Relaxed surfaces of Li2Tl2GeTe4 (Ibam)

Miller indices refer to the conventional cell with roughly a = 6.4 Å, b = 12.9 Å, c = 13.6 Å. A slab's termination, or an adsorbate's site, needn't be the most stable one. Unless it was free, the lattice is the bulk crystal's, which may come from another functional.

A (011) slab (4 Ge, 8 Li, 16 Te and 8 Tl atoms), relaxed in r2SCAN+rVV10:
36
Lattice="6.2674 0 0 3.1337 9.4683 0 0 0 32.7282" pbc="T T F"
Te 1.686 0.894 7.127
Tl 4.596 7.403 8.301
Li 6.216 1.335 9.14
Ge 3.116 1.219 9.189
Te 4.453 3.426 9.265
Te 7.676 8.464 9.463
Tl 1.703 4.842 10.658
Te 1.696 1.407 11.419
Li 3.09 8.76 11.621
Te 4.532 6.4 11.889
Li 6.278 8.516 11.892
Tl 4.665 3.026 12.597
Te 7.982 8.866 14.012
Te 1.768 4.473 14.091
Ge 3.126 6.681 14.062
Tl 1.471 0.892 15.259
Li 6.267 4.911 16.144
Te 4.497 6.994 16.23
Te 4.904 2.474 16.498
Li 3.134 4.557 16.585
Tl 7.93 8.577 17.469
Te 7.633 4.995 18.638
Te 1.419 0.603 18.716
Ge 6.275 2.788 18.667
Tl 4.736 6.443 20.131
Li 3.123 0.952 20.836
Te 4.869 3.069 20.839
Li 6.311 0.708 21.107
Te 7.705 8.062 21.31
Tl 7.698 4.626 22.07
Te 1.725 1.004 23.265
Te 4.948 6.043 23.463
Ge 6.285 8.249 23.539
Li 3.185 8.134 23.589
Tl 4.805 2.065 24.427
Te 7.715 8.575 25.602
